Relaxed structures: Immm CsS(010) on P42/mnm MgH2(101)

1 cell of CsS(010) on 2 of MgH2(101), with [100] along [10-1]; the film is strained by +4.7% and +0.6% in the plane and −2.3% along its normal. The learned potential PET-MAD placed the film on the substrate, for up to three pairs of terminations. DFT then relaxed up to 6 Å on each side of the interface, with the rest of the substrate held and the rest of the film rigid, and the same atoms of each slab alone.

The interface (10 Cs, 64 H, 32 Mg and 10 S atoms), relaxed in r2SCAN+rVV10:
116
Lattice="0 5.3745 0 -8.9351 0 0 0 0 50.4" pbc="T T F"
H -8.09 2.51 6.828
H -3.623 2.51 6.828
H -7.548 5.19 6.831
H -3.08 5.19 6.831
Mg -8.755 0.994 7.647
Mg -4.287 0.994 7.647
Mg -6.877 3.679 7.648
Mg -2.409 3.679 7.648
H -5.858 2.025 8.298
H -1.39 2.025 8.298
H -5.312 4.713 8.298
H -0.844 4.713 8.298
H -8.069 0.812 9.405
H -3.602 0.812 9.405
H -7.561 3.503 9.408
H -3.094 3.503 9.408
Mg -6.668 1.924 10.087
Mg -2.201 1.924 10.087
Mg -4.5 4.611 10.087
Mg -0.032 4.611 10.087
H -5.849 0.348 10.842
H -1.381 0.348 10.842
H -5.326 3.038 10.847
H -0.858 3.038 10.847
H -7.546 1.826 11.83
H -3.078 1.826 11.83
H -8.087 4.51 11.827
H -3.619 4.51 11.827
Mg -6.701 0.242 12.57
Mg -2.234 0.242 12.57
Mg -4.468 2.93 12.57
Mg 0 2.93 12.57
H -5.34 1.375 13.327
H -0.872 1.375 13.327
H -5.829 4.062 13.327
H -1.362 4.062 13.327
H -7.573 0.137 14.297
H -3.106 0.137 14.297
H -8.063 2.824 14.297
H -3.596 2.824 14.297
Mg -4.468 1.269 15.054
Mg 0 1.269 15.054
Mg -6.701 3.956 15.054
Mg -2.234 3.956 15.054
H -5.829 2.401 15.811
H -1.362 2.401 15.811
H -5.34 5.088 15.811
H -0.872 5.088 15.811
H -8.063 1.163 16.78
H -3.596 1.163 16.78
H -7.573 3.851 16.78
H -3.106 3.851 16.78
Mg -6.701 2.295 17.537
Mg -2.234 2.295 17.537
Mg -4.468 4.983 17.537
Mg 0 4.983 17.537
H -5.829 0.74 18.294
H -1.362 0.74 18.294
H -5.34 3.427 18.294
H -0.872 3.427 18.294
H -7.573 2.19 19.264
H -3.106 2.19 19.264
H -8.063 4.877 19.264
H -3.596 4.877 19.264
Mg -6.701 0.634 20.021
Mg -2.234 0.634 20.021
Mg -4.468 3.322 20.021
Mg 0 3.322 20.021
H -5.319 1.743 20.787
H -0.873 1.756 20.753
H -1.391 4.436 20.779
H -5.814 4.457 20.777
H -7.575 0.515 21.717
H -8.043 3.21 21.715
H -3.113 0.528 21.766
H -3.615 3.196 21.775
Mg -8.917 1.653 22.452
Mg -2.302 4.339 22.522
Mg -6.689 4.366 22.496
Mg -4.444 1.611 22.566
H -0.916 0.106 23.172
H -5.816 2.773 23.158
H -1.352 2.788 23.187
H -5.341 0.087 23.359
H -8.062 1.501 24.15
H -7.602 4.199 24.17
H -3.635 1.572 24.416
H -3.084 4.232 24.358
Mg -6.626 2.542 24.812
Mg -2.053 2.604 24.931
Mg -0.119 5.259 24.861
Mg -4.615 5.27 25.279
H -1.109 1.202 25.719
H -0.734 3.751 25.742
H -6.053 1.086 25.839
H -5.629 3.761 25.77
S -3.083 5.182 27.408
Cs -5.35 2.501 28.395
Cs -1.303 2.489 28.494
S -3.574 5.179 29.462
S -7.844 2.543 30.919
Cs -5.856 5.23 32.003
Cs -0.962 5.226 31.965
S -7.869 2.543 33.028
S -3.393 5.229 34.502
Cs -5.429 2.533 35.556
Cs -1.369 2.546 35.556
S -3.402 5.23 36.61
S -7.861 2.542 38.084
Cs -5.862 5.226 39.08
Cs -0.928 5.23 39.077
S -7.866 2.542 40.203
S -3.397 5.227 41.478
Cs -5.334 2.543 42.677
Cs -1.464 2.541 42.675
S -3.401 5.231 43.599

The strained slab of Immm CsS(010) alone (10 Cs and 10 S atoms), relaxed in r2SCAN+rVV10:
20
Lattice="0 5.3745 0 -8.9351 0 0 0 0 30.24" pbc="T T F"
S -3.404 5.238 7.056
Cs -5.337 2.551 8.004
Cs -1.468 2.55 8.002
S -3.401 5.237 9.174
S -7.868 2.55 10.478
Cs -5.863 5.236 11.597
Cs -0.935 5.238 11.594
S -7.87 2.55 12.592
S -3.394 5.236 14.066
Cs -5.43 2.54 15.12
Cs -1.37 2.553 15.12
S -3.402 5.237 16.174
S -7.861 2.549 17.648
Cs -5.862 5.233 18.644
Cs -0.928 5.237 18.641
S -7.866 2.549 19.767
S -3.397 5.234 21.042
Cs -5.334 2.55 22.241
Cs -1.464 2.548 22.239
S -3.401 5.238 23.163
